Relaxed crystal structures

ZnTe (Pnnm), relaxed in r2SCAN+rVV10:
{"group": "Pnnm", "cell": {"a": 7.067, "b": 7.486, "c": 4.32}, "sites": [["Zn", "4g", 0.13, 0.2059, 0], ["Te", "4g", 0.2375, 0.8586, 0]]}

ZnTe2 (P-421m), relaxed in r2SCAN+rVV10:
{"group": "P-42_1m", "cell": {"a": 5.809, "c": 5.586}, "sites": [["Zn", "2a", 0, 0, 0], ["Te", "4e", 0.1693, 0.6693, 0.2733]]}

Zn3Te4 (C2/c), relaxed in r2SCAN+rVV10:
{"group": "C2/c", "cell": {"a": 6.377, "b": 5.792, "c": 22.353, "beta": 89.64}, "sites": [["Zn", "4e", 0, 0.9681, 0.25], ["Zn", "8f", -0.0303, 0.4651, 0.3883], ["Te", "8f", 0.2434, 0.2255, 0.3183], ["Te", "8f", 0.7956, 0.1224, 0.4486]]}

ZnTe (P63mc), relaxed in r2SCAN+rVV10:
{"group": "P6_3mc", "cell": {"a": 4.302, "c": 14.087}, "sites": [["Zn", "2a", 0, 0, 0], ["Zn", "2b", "1/3", "2/3", 0.2496], ["Te", "2a", 0, 0, 0.1867], ["Te", "2b", "1/3", "2/3", 0.4372]]}

Hg8ZnTe9 (C2), relaxed in r2SCAN+rVV10:
{"group": "C2", "cell": {"a": 7.715, "b": 13.89, "c": 10.243, "beta": 91.77}, "sites": [["Zn", "2a", 0, 0.1915, 0], ["Hg", "2a", 0, 0.5543, 0], ["Hg", "2a", 0, 0.8798, 0], ["Hg", "4c", 0.3414, 0.8817, 0.336], ["Hg", "4c", 0.328, 0.2252, 0.3265], ["Hg", "4c", 0.33, 0.5556, 0.3309], ["Te", "2b", 0, 0.1763, 0.5], ["Te", "2b", 0, 0.5115, 0.5], ["Te", "2b", 0, 0.8419, 0.5], ["Te", "4c", 0.2228, 0.0837, 0.1569], ["Te", "4c", 0.231, 0.413, 0.1636], ["Te", "4c", 0.2511, 0.7465, 0.1554]]}
